Relaxed point defects in SrBiO3 (P21/c)

Each is one defect in a periodic cell, named by the atoms that it adds and removes. Nearby atoms may have rearranged, and its site needn't be the most stable one. Unless it was free, the lattice is the bulk crystal's, which may come from another functional.

One interstitial Zn atom (Bi16O48Sr16Zn), relaxed in r2SCAN with the lattice free:
81
Lattice="-11.8988 0.0018 0.0398 -5.968 -6.1839 8.567 -5.9699 6.2319 8.6003" pbc="T T T"
Sr -8.67 -0.721 1.864
Sr -2.975 -0.356 2.133
O -5.437 0.23 2.097
O -11.007 0.432 2.051
Zn -9.769 1.64 2.959
O -7.972 1.128 3.457
O -7.245 -1.954 3.785
O -13.869 1.342 3.825
O -13.21 -1.951 3.957
Bi -6.116 0.035 4.187
Bi -3.023 -3.085 4.288
Bi -3.067 3.108 4.294
Bi -11.978 -0.016 4.373
O -4.19 -1.294 4.622
O -4.826 1.99 4.62
O -10.145 -1.386 4.808
O -10.715 1.783 4.766
O -8.339 -3.254 6.331
Sr -5.896 -2.712 6.294
O -14.416 -3.23 6.379
Sr -15.054 0.204 6.358
Sr -9.087 0.322 6.386
O -14.359 2.725 6.395
Sr -11.95 -2.773 6.472
O -12.554 -0.213 6.531
O -8.003 2.747 6.543
Sr -11.927 3.374 6.475
Sr -5.679 3.474 6.511
O -6.683 -0.269 6.646
O -16.776 -4.402 7.945
O -16.638 1.646 7.982
O -10.739 1.713 8.042
O -16.259 -1.285 8.054
O -10.232 -1.217 8.053
O -10.891 -4.32 8.197
O -16.155 5.063 8.213
O -10.097 5.23 8.367
Bi -17.826 -6.164 8.615
Bi -15.084 -3.071 8.606
Bi -9.029 -2.945 8.602
Bi -11.901 0.026 8.593
Bi -6.007 0.027 8.596
Bi -14.88 2.922 8.551
Bi -8.803 3.124 8.627
O -13.678 -5.148 8.868
O -13.071 -1.667 9.045
O -12.894 4.33 8.964
O -7.596 -5.004 9.072
O -13.623 1.228 9.068
O -7.267 -1.574 9.231
O -7.607 1.358 9.22
O -7.018 4.492 9.251
O -17.188 0.305 10.573
O -11.305 0.315 10.615
Sr -12.059 -3.387 10.665
O -15.847 -2.768 10.732
Sr -14.78 -0.289 10.703
Sr -18.281 -3.31 10.752
O -9.593 -2.717 10.803
Sr -11.928 2.794 10.768
O -9.485 3.309 10.83
Sr -8.858 -0.186 10.861
Sr -17.99 2.768 10.926
O -15.539 3.213 10.904
O -13.099 -1.701 12.272
O -13.847 1.324 12.481
O -19.183 -1.925 12.611
O -19.739 1.35 12.606
Bi -11.953 0.051 12.918
Bi -14.952 3.107 12.922
Bi -17.821 0.031 13.025
Bi -14.757 -2.73 13.239
O -10.713 2.024 13.235
O -10.07 -1.295 13.424
O -16.685 1.939 13.451
O -16.049 -1.143 13.827
O -18.483 -0.22 15.111
Sr -20.909 0.42 15.069
O -12.595 -0.291 15.166
Sr -14.956 0.531 15.239
Bi -17.871 0.037 17.163
